Relaxed crystal structures

Rb2LiBiF6 (Fm-3m), relaxed in r2SCAN:
{"group": "Fm-3m", "cell": {"a": 8.665}, "sites": [["Rb", "8c", 0.25, 0.25, 0.25], ["Li", "4a", 0, 0, 0], ["Bi", "4b", 0.5, 0.5, 0.5], ["F", "24e", 0.2397, 0, 0]]}

LiAg2InF6 (Fm-3m), relaxed in r2SCAN:
{"group": "Fm-3m", "cell": {"a": 8}, "sites": [["Ag", "8c", 0.25, 0.25, 0.25], ["Li", "4a", 0, 0, 0], ["In", "4b", 0.5, 0.5, 0.5], ["F", "24e", 0.2431, 0, 0]]}
